Relaxed structures from a DFT study of an adatom of F on free-standing monolayer SnS (puckered)

They can include metastable forms and reference structures, such as a clean host or a free molecule. Learned potentials proposed many of the starting structures, and made any amorphous part.

A slab (FS50Sn50, charge +2, net moment 1 μB), relaxed in r2SCAN+rVV10:
101
Lattice="19.7938 0 0 0 21.7673 0 0 0 19" pbc="T T F"
Sn 0.142 4.497 7.331
Sn 15.7 4.495 7.334
Sn 4.026 4.344 7.439
Sn 11.818 4.343 7.432
Sn 7.922 4.33 7.482
Sn 3.977 8.72 7.519
Sn 7.921 8.714 7.526
Sn 11.865 8.716 7.522
Sn 15.845 8.734 7.503
Sn 19.789 8.737 7.5
Sn 0.02 21.712 7.484
Sn 15.818 21.712 7.487
S 17.819 2.769 7.608
Sn 0.005 13.048 7.591
Sn 7.92 13.043 7.631
Sn 15.832 13.046 7.593
Sn 3.967 13.053 7.608
Sn 11.872 13.052 7.611
Sn 0.005 17.354 7.603
Sn 3.963 17.392 7.635
Sn 11.875 17.391 7.639
Sn 15.831 17.353 7.606
Sn 7.92 21.728 7.567
Sn 3.962 21.765 7.569
Sn 11.877 21.763 7.57
Sn 7.919 17.422 7.652
S 9.884 2.599 7.95
S 2.008 2.664 7.867
S 13.835 2.661 7.866
S 1.977 6.97 7.91
S 5.944 6.981 7.948
S 13.867 6.969 7.915
S 17.818 6.983 7.898
S 5.958 2.599 7.951
S 9.896 6.98 7.95
S 1.992 11.322 8.024
S 5.943 11.308 8.043
S 9.897 11.307 8.044
S 13.846 11.321 8.027
S 17.817 11.312 8.016
S 17.816 20.032 8.003
S 1.991 15.648 8.077
S 13.847 15.646 8.08
S 17.815 15.639 8.064
S 5.942 15.691 8.102
S 9.896 15.69 8.104
S 5.922 20.029 8.057
S 9.917 20.028 8.059
S 1.953 20.051 8.06
S 13.886 20.051 8.064
Sn 17.816 2.108 9.925
S 15.868 4.718 9.876
S 19.771 4.722 9.874
S 15.886 0.617 10.039
S 19.748 0.617 10.036
S 3.96 4.797 9.98
S 7.92 4.8 10.015
S 11.883 4.795 9.977
S 0.003 9.101 10.049
S 3.927 0.522 10.083
S 7.92 0.457 10.093
S 11.911 0.523 10.084
S 3.943 9.086 10.07
S 7.92 9.098 10.08
S 11.897 9.085 10.072
S 15.839 9.101 10.051
S 0.003 13.454 10.137
S 15.836 13.452 10.139
S 15.843 17.828 10.141
S 19.788 17.829 10.138
S 3.969 13.466 10.154
S 7.919 13.468 10.173
S 11.868 13.465 10.157
S 3.939 17.877 10.174
S 7.919 17.899 10.187
S 11.899 17.875 10.178
Sn 2.028 2.383 10.44
Sn 13.808 2.384 10.438
Sn 17.817 6.441 10.426
Sn 1.958 6.502 10.436
Sn 13.882 6.498 10.441
Sn 5.945 2.2 10.505
Sn 9.893 2.2 10.503
Sn 5.948 6.526 10.482
Sn 9.893 6.523 10.484
Sn 17.817 10.821 10.547
Sn 1.971 10.824 10.552
Sn 5.929 10.811 10.57
Sn 9.91 10.809 10.571
Sn 13.869 10.822 10.555
Sn 1.977 15.176 10.609
Sn 5.939 15.188 10.629
Sn 9.899 15.188 10.631
Sn 13.861 15.173 10.612
Sn 17.816 15.174 10.601
Sn 17.816 19.546 10.551
Sn 1.97 19.56 10.594
Sn 5.932 19.619 10.601
Sn 9.905 19.618 10.602
Sn 13.868 19.558 10.599
F 17.824 2.907 11.669

A slab (FS50Sn50, charge +2, net moment 1 μB), relaxed in r2SCAN+rVV10:
101
Lattice="19.7938 0 0 0 21.7673 0 0 0 19" pbc="T T F"
Sn 3.952 0.043 7.027
Sn 11.898 0.046 7.027
Sn 7.925 0.058 7.025
Sn 15.88 0.065 7.038
Sn 19.765 0.064 7.037
Sn -0.001 8.656 7.023
Sn 3.956 8.689 7.026
Sn 7.926 8.689 7.025
Sn 11.893 8.691 7.026
Sn 15.85 8.656 7.023
Sn 0.001 13.081 7.045
Sn 3.958 13.07 7.031
Sn 7.924 13.07 7.036
Sn 11.892 13.068 7.03
Sn 15.849 13.081 7.044
Sn 0.011 17.415 6.98
Sn 3.965 17.41 6.962
Sn 7.925 17.407 6.959
Sn 11.885 17.41 6.961
Sn 15.838 17.414 6.978
Sn 3.935 4.375 7.119
Sn 7.925 4.369 7.089
Sn 11.915 4.373 7.117
Sn 15.92 4.318 7.235
Sn 19.724 4.318 7.245
S 1.977 11.329 7.43
S 5.943 11.319 7.411
S 9.905 11.318 7.411
S 13.874 11.327 7.429
S 17.822 11.339 7.449
S 1.992 15.663 7.407
S 5.95 15.66 7.389
S 9.901 15.66 7.388
S 13.857 15.663 7.407
S 17.821 15.674 7.424
S 1.973 20.06 7.367
S 5.942 20.068 7.373
S 9.908 20.069 7.372
S 13.877 20.062 7.366
S 17.822 20.052 7.362
S 1.945 2.623 7.533
S 5.929 2.634 7.499
S 9.919 2.633 7.499
S 13.904 2.62 7.532
S 1.973 6.93 7.473
S 5.934 6.944 7.458
S 9.916 6.944 7.458
S 13.875 6.933 7.472
S 17.823 6.887 7.503
S 17.823 2.638 7.589
S 0.024 17.86 9.523
S 3.976 17.861 9.501
S 7.926 17.869 9.502
S 11.875 17.863 9.5
S 15.824 17.86 9.521
S 0.026 0.329 9.599
S 15.826 0.33 9.6
S 3.95 0.42 9.586
S 7.924 0.427 9.58
S 11.899 0.419 9.586
S 7.925 4.803 9.629
S 0.002 9.144 9.559
S 7.925 9.144 9.564
S 15.848 9.144 9.56
S 3.963 9.154 9.565
S 11.886 9.155 9.565
S 0.009 13.516 9.584
S 3.969 13.503 9.569
S 7.925 13.499 9.572
S 11.881 13.501 9.569
S 15.84 13.515 9.583
S 3.947 4.8 9.656
S 11.903 4.8 9.654
S 15.842 4.824 9.749
S 0.007 4.826 9.756
Sn 5.942 15.263 9.943
Sn 9.908 15.262 9.942
Sn 1.975 19.62 9.908
Sn 5.942 19.608 9.906
Sn 9.908 19.61 9.906
Sn 13.875 19.621 9.906
Sn 17.821 19.635 9.936
Sn 5.938 2.164 10.038
Sn 9.91 2.164 10.038
Sn 9.911 6.549 10.008
Sn 1.976 6.563 10.032
Sn 5.939 6.55 10.009
Sn 13.874 6.561 10.03
Sn 1.982 10.897 9.971
Sn 5.945 10.899 9.958
Sn 9.904 10.9 9.959
Sn 13.868 10.896 9.97
Sn 17.822 10.892 9.985
Sn 1.988 15.273 9.961
Sn 13.861 15.272 9.961
Sn 17.821 15.27 9.975
Sn 1.953 2.123 10.075
Sn 13.897 2.124 10.073
Sn 17.82 6.548 10.074
Sn 17.823 1.629 10.841
F 17.824 0.052 12.041

A slab (FS50Sn50, charge +2, net moment 1 μB), relaxed in r2SCAN+rVV10:
101
Lattice="19.7938 0 0 0 21.7673 0 0 0 19" pbc="T T F"
Sn 0.141 0.084 7.233
Sn 15.759 0.084 7.29
S 17.865 20.103 7.438
Sn 4.027 21.753 7.425
Sn 11.817 0.028 7.459
Sn 0.003 4.405 7.529
Sn 15.863 4.404 7.533
Sn -0.002 17.409 7.466
Sn 15.827 17.405 7.487
Sn 7.915 21.739 7.496
Sn 3.969 4.395 7.576
Sn 7.906 4.421 7.591
Sn 11.876 4.371 7.589
Sn 0.013 8.719 7.621
Sn 15.84 8.716 7.63
Sn 0.01 13.032 7.598
Sn 15.831 13.031 7.601
Sn 3.953 17.406 7.579
Sn 7.921 17.386 7.605
Sn 11.878 17.424 7.591
Sn 3.965 8.723 7.658
Sn 7.945 8.671 7.719
Sn 11.892 8.714 7.673
Sn 3.985 13.041 7.653
Sn 7.93 13.071 7.669
Sn 11.876 13.053 7.655
S 2.026 20.066 7.84
S 1.973 2.632 7.913
S 13.919 2.588 7.925
S 17.821 2.646 7.887
S 13.812 20.1 7.866
S 5.947 2.673 7.983
S 9.874 2.682 7.991
S 17.809 15.704 7.973
S 5.953 20.003 7.962
S 9.892 20.032 7.981
S 9.954 6.907 8.126
S 1.993 6.987 8.076
S 5.939 6.969 8.12
S 13.851 6.979 8.082
S 17.826 6.985 8.051
S 1.999 11.315 8.079
S 5.967 11.312 8.121
S 9.901 11.339 8.13
S 13.85 11.308 8.086
S 17.815 11.306 8.052
S 1.941 15.712 8.059
S 5.931 15.684 8.074
S 9.916 15.682 8.076
S 13.892 15.726 8.069
S 16.075 0.158 9.849
S 19.742 0.31 9.794
Sn 17.755 19.827 9.892
S 3.96 0.45 9.973
S 7.891 0.444 10.031
S 11.851 0.518 10.01
S 15.934 18.118 10.007
S 19.648 18.136 9.965
S 3.918 4.724 10.135
S -0.001 4.753 10.082
S 15.866 4.772 10.087
S 15.856 13.514 10.134
S 19.779 13.508 10.13
S 3.905 17.922 10.088
S 7.917 17.883 10.129
S 11.912 17.935 10.103
S 11.991 4.636 10.167
S 7.912 4.777 10.159
S 0.005 9.149 10.164
S 3.966 9.147 10.204
S 11.886 9.147 10.216
S 15.844 9.135 10.174
S 3.941 13.534 10.19
S 11.912 13.542 10.194
S 7.92 13.553 10.204
S 7.953 9.097 10.258
Sn 1.962 2.12 10.419
Sn 17.844 2.054 10.401
Sn 13.733 2.308 10.442
Sn 1.943 19.746 10.425
Sn 13.841 19.776 10.44
Sn 5.923 2.17 10.504
Sn 9.823 2.18 10.517
Sn 17.82 15.269 10.526
Sn 5.911 19.608 10.518
Sn 9.896 19.616 10.531
Sn 9.918 6.445 10.642
Sn 1.953 6.477 10.603
Sn 5.895 6.471 10.646
Sn 13.923 6.493 10.606
Sn 17.84 6.493 10.584
Sn 1.977 10.877 10.615
Sn 13.875 10.873 10.621
Sn 17.822 10.88 10.591
Sn 1.966 15.239 10.59
Sn 13.88 15.242 10.602
Sn 5.934 15.276 10.622
Sn 9.91 15.277 10.623
Sn 5.955 10.851 10.651
Sn 9.917 10.87 10.66
F 17.957 20.242 11.767

A slab (FS50Sn50, charge +2, net moment 1 μB), relaxed in r2SCAN+rVV10:
101
Lattice="19.7938 0 0 0 21.7673 0 0 0 19" pbc="T T F"
Sn 0.14 4.421 7.236
Sn 15.764 4.42 7.304
S 17.87 2.667 7.441
Sn 4.024 4.321 7.421
Sn 7.912 4.31 7.493
Sn 11.816 4.371 7.462
Sn -0.001 8.738 7.526
Sn 15.862 8.736 7.534
Sn 15.819 21.74 7.483
Sn 19.79 21.747 7.459
Sn 3.968 8.735 7.564
Sn 11.873 8.709 7.585
Sn 7.902 8.758 7.583
Sn 0.01 13.056 7.606
Sn 3.96 13.062 7.641
Sn 15.838 13.053 7.618
Sn 0.005 17.374 7.589
Sn 3.984 17.38 7.644
Sn 11.874 17.394 7.649
Sn 15.827 17.37 7.594
Sn 3.95 21.742 7.574
Sn 7.918 21.724 7.601
Sn 11.873 21.763 7.588
Sn 7.945 13.01 7.706
Sn 11.89 13.05 7.661
Sn 7.928 17.41 7.662
S 2.024 2.635 7.839
S 13.809 2.673 7.869
S 13.92 6.923 7.928
S 1.975 6.975 7.907
S 17.816 6.976 7.893
S 5.95 2.572 7.957
S 9.891 2.606 7.981
S 5.944 7.011 7.978
S 9.869 7.021 7.99
S 17.824 11.324 8.042
S 17.81 15.646 8.042
S 17.804 20.044 7.969
S 9.956 11.24 8.115
S 1.989 11.325 8.063
S 5.937 11.313 8.107
S 13.848 11.316 8.072
S 5.967 15.648 8.109
S 13.847 15.648 8.078
S 1.995 15.659 8.067
S 9.899 15.68 8.122
S 1.94 20.044 8.052
S 5.929 20.023 8.07
S 9.913 20.02 8.073
S 13.885 20.061 8.066
S 19.758 4.659 9.797
Sn 17.738 2.379 9.891
S 16.088 4.475 9.865
S 15.921 0.675 10.007
S 19.646 0.7 9.959
S 3.958 4.786 9.968
S 7.884 4.781 10.028
S 11.845 4.865 10.014
S 3.9 0.49 10.083
S 7.913 0.453 10.125
S 11.905 0.504 10.101
S 3.919 9.072 10.121
S 7.905 9.124 10.149
S 15.865 9.118 10.085
S 19.791 9.093 10.077
S 0.002 13.489 10.148
S 19.776 17.845 10.122
S 15.852 17.852 10.127
S 11.99 8.975 10.163
S 7.956 13.431 10.246
S 3.961 13.487 10.187
S 11.883 13.487 10.203
S 15.84 13.472 10.162
S 3.941 17.868 10.182
S 7.916 17.888 10.197
S 11.907 17.877 10.189
Sn 1.934 2.314 10.424
Sn 13.832 2.345 10.441
Sn 17.85 6.385 10.407
Sn 1.963 6.462 10.416
Sn 13.711 6.673 10.448
Sn 5.904 2.177 10.512
Sn 9.889 2.186 10.529
Sn 5.916 6.508 10.5
Sn 9.812 6.519 10.517
Sn 17.817 19.605 10.522
Sn 1.952 10.82 10.591
Sn 5.89 10.82 10.635
Sn 9.905 10.791 10.632
Sn 13.924 10.839 10.598
Sn 17.84 10.837 10.577
Sn 1.974 15.216 10.603
Sn 5.953 15.187 10.638
Sn 13.872 15.21 10.612
Sn 17.819 15.217 10.581
Sn 1.965 19.574 10.582
Sn 5.931 19.612 10.617
Sn 9.905 19.613 10.62
Sn 13.876 19.577 10.599
Sn 9.916 15.208 10.651
F 17.978 2.788 11.764

A slab (FS50Sn50, charge +1), relaxed in r2SCAN+rVV10:
101
Lattice="19.7938 0 0 0 21.7673 0 0 0 19" pbc="T T F"
Sn 0.138 4.424 7.231
Sn 15.763 4.424 7.302
S 17.865 2.673 7.426
Sn 4.024 4.336 7.427
Sn 19.788 21.754 7.445
Sn 7.911 4.322 7.5
Sn 11.814 4.384 7.469
Sn -0.002 8.729 7.497
Sn 3.963 8.716 7.539
Sn 7.899 8.745 7.549
Sn 15.861 8.734 7.503
Sn 3.952 21.738 7.536
Sn 15.826 21.754 7.474
Sn 11.873 8.696 7.559
Sn 0.008 13.059 7.577
Sn 3.956 13.067 7.61
Sn 11.889 13.057 7.63
Sn 15.837 13.056 7.589
Sn 0.003 17.377 7.584
Sn 3.977 17.386 7.637
Sn 11.878 17.399 7.642
Sn 15.828 17.377 7.59
Sn 7.919 21.719 7.561
Sn 11.874 21.764 7.556
Sn 7.938 13.012 7.675
Sn 7.928 17.418 7.651
S 2.022 2.642 7.817
S 5.949 2.581 7.938
S 13.811 2.68 7.855
S 13.921 6.915 7.913
S 1.966 6.954 7.899
S 17.813 6.97 7.871
S 17.803 20.045 7.945
S 9.894 2.614 7.963
S 5.943 6.997 7.964
S 9.871 7.011 7.974
S 1.988 11.321 8.012
S 13.846 11.312 8.024
S 17.822 11.317 7.994
S 17.808 15.646 8.028
S 1.933 20.043 8.023
S 5.929 20.009 8.033
S 9.917 20.009 8.037
S 13.894 20.065 8.037
S 9.952 11.242 8.061
S 5.932 11.309 8.054
S 13.851 15.649 8.061
S 1.99 15.658 8.05
S 5.963 15.652 8.087
S 9.903 15.681 8.099
S 19.738 4.646 9.787
S 19.642 0.705 9.944
Sn 17.751 2.403 9.884
S 16.087 4.479 9.859
S 3.902 0.48 10.048
S 15.934 0.689 9.994
S 3.956 4.784 9.97
S 7.887 4.78 10.03
S 11.847 4.867 10.016
S 15.864 9.123 10.049
S 19.788 9.099 10.041
S 7.915 0.44 10.086
S 11.908 0.495 10.07
S 11.989 8.983 10.131
S 3.914 9.074 10.091
S 7.903 9.132 10.111
S -0.001 13.474 10.117
S 15.838 13.456 10.13
S 19.773 17.847 10.112
S 15.853 17.856 10.117
S 7.954 13.421 10.213
S 3.96 13.476 10.154
S 11.882 13.475 10.17
S 3.936 17.87 10.169
S 7.919 17.885 10.182
S 11.913 17.88 10.176
Sn 1.947 2.306 10.396
Sn 13.83 2.339 10.42
Sn 17.845 6.398 10.384
Sn 1.96 6.456 10.406
Sn 13.702 6.686 10.432
Sn 5.91 2.167 10.487
Sn 9.888 2.176 10.505
Sn 5.92 6.513 10.488
Sn 9.81 6.526 10.504
Sn 1.95 10.832 10.535
Sn 17.839 10.849 10.524
Sn 13.922 10.852 10.546
Sn 1.964 19.583 10.549
Sn 17.818 19.609 10.493
Sn 5.886 10.828 10.577
Sn 9.896 10.809 10.574
Sn 1.971 15.206 10.582
Sn 5.949 15.183 10.61
Sn 9.916 15.203 10.624
Sn 13.871 15.202 10.592
Sn 17.817 15.206 10.564
Sn 5.933 19.619 10.575
Sn 9.905 19.622 10.578
Sn 13.876 19.588 10.565
F 17.965 2.785 11.769

A slab (FS50Sn50, charge +1), relaxed in r2SCAN+rVV10:
101
Lattice="19.7938 0 0 0 21.7673 0 0 0 19" pbc="T T F"
Sn 0.111 4.439 7.238
Sn 15.718 4.442 7.236
S 17.809 2.705 7.416
Sn 4.027 4.362 7.431
Sn 11.808 4.359 7.43
Sn 7.918 4.33 7.496
Sn 15.841 8.752 7.504
Sn 19.785 8.751 7.503
Sn 3.957 21.749 7.547
Sn 11.881 21.748 7.547
Sn -0.002 21.758 7.462
Sn 15.838 21.76 7.459
Sn 3.961 8.714 7.571
Sn 11.872 8.718 7.571
Sn 7.918 8.752 7.57
Sn 0.005 13.065 7.618
Sn 15.828 13.066 7.618
Sn 0.006 17.373 7.616
Sn 15.829 17.374 7.615
Sn 7.919 21.716 7.563
Sn 7.916 13.016 7.712
Sn 3.957 13.065 7.66
Sn 11.877 13.067 7.66
Sn 3.967 17.392 7.667
Sn 7.918 17.418 7.681
Sn 11.868 17.391 7.667
S 2.021 2.669 7.816
S 13.815 2.667 7.816
S 5.948 2.603 7.943
S 9.888 2.6 7.943
S 1.936 6.938 7.899
S 13.894 6.942 7.902
S 17.813 6.996 7.854
S 5.95 7.008 7.974
S 9.887 7.007 7.974
S 17.813 11.32 8.02
S 5.922 20.009 8.048
S 9.915 20.009 8.047
S 17.815 20.049 7.952
S 1.931 20.064 8.042
S 13.906 20.064 8.041
S 1.99 11.324 8.052
S 5.911 11.275 8.095
S 9.921 11.282 8.095
S 13.845 11.325 8.052
S 17.814 15.648 8.062
S 1.987 15.651 8.091
S 5.944 15.674 8.13
S 9.891 15.672 8.13
S 13.848 15.652 8.091
S 15.975 4.598 9.794
S 19.637 4.586 9.795
Sn 17.821 2.443 9.871
S 15.972 0.727 9.962
S 19.663 0.726 9.965
S 3.962 4.817 9.979
S 7.92 4.785 10.027
S 11.875 4.811 9.977
S 3.912 0.504 10.055
S 7.918 0.45 10.085
S 11.925 0.502 10.056
S 3.88 9.018 10.132
S 11.946 9.03 10.13
S 7.917 9.109 10.134
S 15.849 9.1 10.053
S 19.778 9.101 10.053
S 15.857 17.865 10.139
S 19.773 17.864 10.139
S 7.916 13.437 10.247
S 3.957 13.474 10.202
S 11.878 13.475 10.203
S 15.84 13.466 10.159
S 19.789 13.465 10.159
S 3.923 17.891 10.196
S 7.918 17.901 10.208
S 11.912 17.89 10.196
Sn 1.981 2.338 10.391
Sn 13.86 2.333 10.392
Sn 17.813 6.429 10.366
Sn 1.998 6.511 10.405
Sn 13.853 6.493 10.405
Sn 5.931 2.186 10.49
Sn 9.906 2.185 10.49
Sn 5.966 6.52 10.498
Sn 9.878 6.519 10.498
Sn 17.813 10.836 10.544
Sn 17.815 19.626 10.503
Sn 1.937 10.824 10.57
Sn 5.901 10.787 10.609
Sn 9.934 10.791 10.61
Sn 13.895 10.824 10.57
Sn 1.966 15.201 10.623
Sn 13.868 15.202 10.623
Sn 17.814 15.206 10.599
Sn 1.957 19.601 10.572
Sn 5.929 19.634 10.592
Sn 9.907 19.633 10.592
Sn 13.879 19.601 10.571
Sn 5.935 15.195 10.655
Sn 9.898 15.194 10.655
F 17.801 2.842 11.764

A slab (FS50Sn50, net moment 1 μB), relaxed in r2SCAN+rVV10:
101
Lattice="19.7938 0 0 0 21.7673 0 0 0 19" pbc="T T F"
Sn 0.022 4.346 7.106
Sn 15.813 4.346 7.104
S 17.814 2.636 7.199
Sn 3.967 4.333 7.234
Sn 11.868 4.333 7.234
Sn 15.839 0.005 7.268
Sn 19.79 0.007 7.268
Sn 7.918 4.345 7.272
Sn 3.954 8.715 7.322
Sn 7.918 8.719 7.318
Sn 11.881 8.715 7.322
Sn 15.841 8.706 7.281
Sn 19.788 8.706 7.281
Sn 0.002 13.065 7.347
Sn 15.834 13.065 7.346
Sn 0.003 17.405 7.343
Sn 15.833 17.405 7.343
Sn 3.957 21.75 7.295
Sn 7.918 21.735 7.303
Sn 11.878 21.75 7.295
Sn 3.958 13.064 7.368
Sn 7.917 13.057 7.388
Sn 11.877 13.064 7.367
Sn 3.959 17.411 7.367
Sn 7.917 17.416 7.373
Sn 11.876 17.411 7.367
S 1.989 2.602 7.644
S 13.845 2.602 7.643
S 5.942 2.61 7.701
S 9.893 2.61 7.701
S 1.97 6.969 7.694
S 5.937 6.981 7.72
S 9.898 6.982 7.72
S 13.865 6.97 7.695
S 17.815 6.953 7.667
S 17.815 20.04 7.722
S 1.981 11.327 7.772
S 5.935 11.318 7.795
S 9.899 11.319 7.794
S 13.854 11.327 7.771
S 17.815 11.331 7.758
S 1.983 15.674 7.795
S 5.935 15.681 7.812
S 9.9 15.681 7.811
S 13.853 15.674 7.794
S 17.815 15.674 7.78
S 1.964 20.041 7.757
S 5.937 20.012 7.765
S 9.898 20.012 7.764
S 13.871 20.04 7.757
S 15.902 4.661 9.681
S 19.727 4.659 9.683
S 7.918 0.45 9.824
S 3.948 0.46 9.814
S 11.888 0.46 9.813
S 15.887 0.541 9.798
S 19.742 0.542 9.798
S 3.945 4.782 9.767
S 7.918 4.791 9.8
S 11.891 4.782 9.767
S 15.846 9.116 9.818
S 19.783 9.115 9.818
Sn 17.815 2.282 9.926
S 3.938 9.104 9.864
S 7.918 9.117 9.86
S 11.897 9.105 9.863
S 3.955 13.491 9.902
S 7.917 13.492 9.92
S 11.88 13.491 9.901
S 15.838 13.494 9.88
S 19.791 13.494 9.88
S 3.943 17.881 9.895
S 7.918 17.872 9.9
S 11.892 17.88 9.895
S 15.842 17.871 9.866
S 19.787 17.872 9.867
Sn 1.973 2.236 10.203
Sn 5.933 2.181 10.238
Sn 9.904 2.181 10.238
Sn 13.863 2.236 10.202
Sn 1.929 6.449 10.2
Sn 13.905 6.45 10.2
Sn 17.815 6.429 10.188
Sn 5.931 6.514 10.242
Sn 9.904 6.514 10.242
Sn 1.958 10.843 10.293
Sn 5.925 10.837 10.314
Sn 9.91 10.837 10.313
Sn 13.877 10.843 10.292
Sn 17.815 10.844 10.28
Sn 1.972 15.224 10.323
Sn 5.933 15.225 10.338
Sn 9.902 15.225 10.337
Sn 13.863 15.224 10.322
Sn 17.814 15.23 10.311
Sn 1.968 19.61 10.288
Sn 5.936 19.614 10.302
Sn 9.9 19.614 10.301
Sn 13.867 19.609 10.289
Sn 17.814 19.625 10.266
F 17.818 2.414 11.896

A slab (FS50Sn50, net moment 1 μB), relaxed in r2SCAN+rVV10:
101
Lattice="19.7938 0 0 0 21.7673 0 0 0 19" pbc="T T F"
Sn 3.956 17.415 6.948
Sn 7.917 17.407 6.945
Sn 11.878 17.416 6.948
Sn 3.942 0.007 6.978
Sn 7.917 0.022 6.974
Sn 11.891 0.007 6.98
Sn 15.87 0.03 6.999
Sn 19.758 0.03 6.997
Sn 3.925 4.356 7.048
Sn 7.917 4.361 7.026
Sn 11.909 4.356 7.05
Sn 3.95 8.689 6.989
Sn 7.917 8.683 6.99
Sn 11.883 8.689 6.99
Sn 15.841 8.656 6.996
Sn 19.786 8.656 6.994
Sn 3.953 13.053 6.957
Sn 7.917 13.056 6.954
Sn 11.881 13.054 6.96
Sn 15.84 13.065 6.971
Sn 19.786 13.065 6.969
Sn 0.002 17.426 6.969
Sn 15.831 17.427 6.968
Sn 15.909 4.294 7.128
Sn 19.719 4.295 7.126
S 5.927 2.635 7.443
S 9.908 2.635 7.443
S 5.928 6.955 7.437
S 9.906 6.955 7.438
S 1.968 11.323 7.387
S 5.938 11.319 7.378
S 9.896 11.319 7.38
S 13.866 11.323 7.39
S 17.813 11.329 7.404
S 1.983 15.679 7.384
S 5.939 15.673 7.369
S 9.894 15.673 7.37
S 13.851 15.679 7.383
S 17.814 15.692 7.398
S 1.972 20.042 7.387
S 5.937 20.049 7.378
S 9.897 20.049 7.379
S 13.862 20.041 7.389
S 17.814 20.03 7.391
S 1.946 2.61 7.472
S 13.889 2.61 7.472
S 17.814 2.624 7.488
S 17.814 6.913 7.481
S 1.977 6.956 7.453
S 13.857 6.956 7.455
S 15.819 0.35 9.547
S 0.016 0.351 9.546
S 3.951 0.432 9.518
S 7.917 0.438 9.51
S 11.884 0.432 9.52
S 3.959 9.171 9.51
S 7.917 9.156 9.51
S 11.874 9.171 9.511
S 15.839 9.156 9.515
S 19.789 9.156 9.512
S 0 13.513 9.497
S 3.959 13.499 9.483
S 7.917 13.501 9.479
S 11.875 13.5 9.485
S 15.834 13.514 9.498
S 3.97 17.85 9.475
S 11.863 17.849 9.475
S 15.819 17.85 9.499
S 0.015 17.851 9.499
S 7.917 17.854 9.475
S 0.007 4.808 9.638
S 3.945 4.791 9.575
S 7.917 4.8 9.556
S 11.89 4.791 9.576
S 15.827 4.808 9.639
Sn 1.975 10.898 9.92
Sn 5.94 10.902 9.915
Sn 9.893 10.902 9.916
Sn 13.859 10.897 9.923
Sn 17.814 10.892 9.933
Sn 5.934 15.24 9.904
Sn 9.898 15.241 9.905
Sn 1.98 15.251 9.918
Sn 13.853 15.252 9.918
Sn 17.814 15.252 9.929
Sn 1.971 19.597 9.919
Sn 5.935 19.586 9.903
Sn 9.898 19.586 9.903
Sn 13.863 19.596 9.921
Sn 1.945 2.126 9.999
Sn 13.89 2.125 9.999
Sn 5.931 2.163 9.967
Sn 9.903 2.163 9.967
Sn 1.966 6.535 9.995
Sn 5.928 6.53 9.973
Sn 9.905 6.53 9.974
Sn 13.868 6.535 9.996
Sn 17.815 6.503 10.031
Sn 17.813 19.614 9.95
Sn 17.814 1.733 10.667
F 17.814 0.301 12.055

A slab (FS50Sn50, net moment 1 μB), relaxed in r2SCAN+rVV10:
101
Lattice="19.7938 0 0 0 21.7673 0 0 0 19" pbc="T T F"
Sn 3.94 8.695 6.849
Sn 7.915 8.653 6.827
Sn 11.923 8.651 6.829
Sn 3.954 13.048 6.828
Sn 7.92 13.057 6.805
Sn 11.883 13.056 6.812
Sn 15.845 13.061 6.842
Sn 7.909 17.447 6.849
Sn 7.901 0.007 6.909
Sn 3.933 4.306 6.937
Sn 7.932 4.348 6.89
Sn 11.908 4.33 6.901
Sn 19.772 4.251 6.891
Sn 15.866 8.653 6.851
Sn 19.784 8.664 6.862
Sn 19.791 13.064 6.855
Sn 3.936 17.443 6.876
Sn 15.841 17.449 6.909
Sn 0 17.459 6.935
Sn 11.879 17.456 6.862
Sn 11.889 21.751 6.916
Sn 3.923 0.067 6.981
Sn 15.848 0.073 6.996
Sn 15.952 4.196 7.014
S 17.934 2.416 7.103
S 5.946 11.319 7.237
S 9.9 11.312 7.207
S 13.86 11.329 7.247
S 5.913 15.71 7.237
S 9.886 15.708 7.242
S 9.908 2.617 7.333
S 5.912 6.923 7.262
S 9.919 6.935 7.263
S 13.897 6.906 7.268
S 17.817 6.927 7.325
S 1.986 6.97 7.304
S 1.975 11.318 7.264
S 17.817 11.327 7.275
S 1.969 15.695 7.3
S 13.87 15.714 7.265
S 17.823 15.706 7.317
S 9.888 20.036 7.324
S 5.907 20.061 7.341
Sn 19.681 0.226 7.389
S 1.926 2.505 7.419
S 5.937 2.627 7.359
S 13.897 2.578 7.365
S 13.86 20.031 7.364
S 17.861 20.136 7.413
S 1.884 20.186 7.401
S 7.922 9.123 9.346
S 11.889 9.133 9.347
S 7.915 13.507 9.331
S 11.868 13.51 9.339
S 7.92 0.447 9.44
S 11.872 0.436 9.448
S 0.003 4.758 9.431
S 3.936 4.783 9.444
S 7.928 4.823 9.412
S 11.898 4.791 9.42
S 0 9.149 9.385
S 15.831 9.15 9.372
S 3.974 9.158 9.374
S 0.004 13.494 9.389
S 3.969 13.487 9.358
S 15.826 13.5 9.374
S 7.902 17.843 9.389
S 11.858 17.83 9.399
S 3.947 17.86 9.402
S 15.834 17.857 9.443
S 15.797 0.375 9.544
S 3.971 0.482 9.523
S 15.866 4.732 9.506
S 0.008 17.861 9.477
Sn 9.907 10.87 9.736
Sn 1.932 6.52 9.837
Sn 5.933 6.545 9.803
Sn 9.924 6.545 9.809
Sn 13.905 6.502 9.815
Sn 1.98 10.883 9.797
Sn 5.947 10.891 9.771
Sn 13.864 10.884 9.779
Sn 17.812 10.877 9.804
Sn 1.987 15.222 9.822
Sn 5.938 15.238 9.767
Sn 13.847 15.24 9.792
Sn 17.812 15.221 9.836
Sn 9.894 15.252 9.771
Sn 9.89 19.562 9.848
S 0.033 0.4 9.872
Sn 5.966 2.195 9.901
Sn 9.904 2.177 9.865
Sn 13.86 2.152 9.914
Sn 17.837 6.47 9.87
Sn 1.975 19.592 9.925
Sn 5.93 19.58 9.859
Sn 13.846 19.584 9.894
Sn 2.009 2.244 9.995
Sn 17.797 19.588 9.965
Sn 17.717 1.824 10.707
F 17.593 0.522 12.195
